Relaxed structures from a DFT study of the aqueous equilibrium [Co(H2O)6]²⁺ + CH4N2S ⇌ [Co(CH4N2S)(H2O)5]²⁺ + H2O; ligand, in any protonation state: thiourea

They can include metastable forms and fragments. Learned potentials proposed many of the starting structures.

A dissolved species (1 C, 1 Co, 14 H, 2 N, 5 O and 1 S atoms, charge +2, quartet), relaxed in B3LYP-D4 in a continuum of water:
24
pbc="F F F"
Co 0.051 -0.919 -0.09
N 0.554 3.53 -1.358
C 0.046 2.427 -0.799
N -0.546 2.519 0.391
S 0.159 0.932 -1.66
H 0.461 4.441 -0.912
H 1.037 3.478 -2.249
H -0.605 3.412 0.876
H -1.003 1.702 0.801
O 1.614 -2.027 -1.048
O -0.08 -2.659 1.179
O 1.418 -0.111 1.334
O -1.262 -1.941 -1.445
O -1.578 -0.118 1.071
H 1.539 -2.154 -2.007
H 2.511 -1.685 -0.901
H -0.022 -2.5 2.135
H 0.594 -3.331 0.987
H 1.635 -0.715 2.062
H 1.176 0.728 1.758
H -1.52 -2.832 -1.156
H -2.093 -1.488 -1.661
H -1.622 -0.424 1.992
H -2.464 -0.264 0.7

A dissolved species (1 C, 1 Co, 12 H, 2 N, 4 O and 1 S atoms, charge +2, quartet), relaxed in B3LYP-D4 in a continuum of water:
21
pbc="F F F"
Co -0.715 0.746 0.459
N 2.224 -1.129 -2.268
C 1.685 -0.857 -1.082
N 1.459 -1.846 -0.222
S 1.332 0.798 -0.682
H 2.511 -2.074 -2.517
H 2.362 -0.39 -2.951
H 1.116 -1.653 0.714
H 1.664 -2.814 -0.465
O -2.049 2.065 -0.412
O -0.177 2.438 1.661
O -0.7 -0.4 2.17
O -1.794 -0.811 -0.453
H 0.51 2.276 2.327
H -1.483 -1.716 -0.288
H 0.035 -0.334 2.802
H -2.315 1.909 -1.334
H -1.896 -0.744 -1.417
H -0.912 2.85 2.145
H -0.967 -1.333 2.147
H -1.889 3.02 -0.333

A dissolved species (1 C, 1 Co, 14 H, 2 N, 5 O and 1 S atoms, charge +2, quartet), relaxed in B3LYP-D4 in a continuum of water:
24
pbc="F F F"
Co 0.52 0.334 -0.701
N -0.72 -1.013 3.582
C -0.622 -0.973 2.25
N -1.685 -1.29 1.512
S 0.892 -0.528 1.541
H -1.574 -1.324 4.041
H 0.068 -0.746 4.163
H -2.562 -1.56 1.951
H -1.605 -1.343 0.494
O 1.956 1.897 -0.359
O 0.391 1.26 -2.645
O 2.125 -0.825 -1.512
O -1.2 1.541 -0.327
O -0.867 -1.202 -1.285
H 2.049 2.221 0.552
H 1.79 2.689 -0.896
H 1.003 0.9 -3.306
H -0.484 1.237 -3.064
H 2.986 -0.376 -1.522
H 2.29 -1.695 -1.114
H -1.008 2.487 -0.222
H -1.779 1.309 0.417
H -0.471 -2.043 -1.564
H -1.493 -0.958 -1.987

A dissolved species with 12 outer waters (1 C, 1 Co, 38 H, 2 N, 17 O and 1 S atoms, charge +2, quartet), relaxed in B3LYP-D4 in a continuum of water:
60
pbc="F F F"
Co 0.545 0.309 -0.896
N 1.732 4.745 -1.771
C 1.119 3.656 -1.293
N 0.69 3.675 -0.028
S 0.907 2.281 -2.314
H 1.825 5.577 -1.182
H 2.11 4.746 -2.711
H 0.805 4.528 0.524
H 0.098 2.913 0.316
O 1.71 -0.967 -2.119
O 0.303 -1.501 0.305
O 2.17 0.852 0.452
O -1.094 -0.264 -2.206
O -0.811 1.268 0.445
H 1.546 -0.841 -3.08
H 2.673 -0.916 -1.94
H -0.052 -1.232 1.187
H 1.167 -1.944 0.492
H 2.17 0.434 1.354
H 2.245 1.807 0.607
H -1.39 -1.177 -1.951
H -1.865 0.311 -1.998
H -0.845 0.796 1.311
H -1.728 1.283 0.07
O -0.512 -0.334 2.625
H -1.091 -0.8 3.271
H 0.405 -0.359 2.971
O 1.525 6.459 0.623
H 2.306 6.684 1.152
H 0.947 7.235 0.694
O -4.04 -1.352 -0.176
H -3.267 -1.902 -0.438
H -4.132 -1.452 0.801
O -1.474 -5.039 -2.42
H -1.446 -5.819 -1.844
H -0.656 -5.091 -2.94
O -3.133 1.054 -0.906
H -3.835 1.703 -1.064
H -3.575 0.209 -0.608
O -1.755 -2.635 -1.1
H -0.973 -2.467 -0.527
H -1.617 -3.508 -1.539
O 2.239 -0.5 2.803
H 2.936 -0.275 3.437
H 2.531 -1.325 2.349
O 2.786 -2.469 0.966
H 3.05 -3.4 0.996
H 3.402 -2.021 0.34
O 0.42 -0.638 -4.515
H -0.288 -0.412 -3.872
H 0.508 0.14 -5.086
O -2.276 -1.665 4.281
H -2.007 -2.571 4.503
H -2.454 -1.241 5.136
O -4.466 -1.504 2.55
H -3.709 -1.604 3.171
H -5.08 -2.215 2.786
O 4.07 -0.745 -0.768
H 4.997 -0.495 -0.9
H 3.632 0.014 -0.323
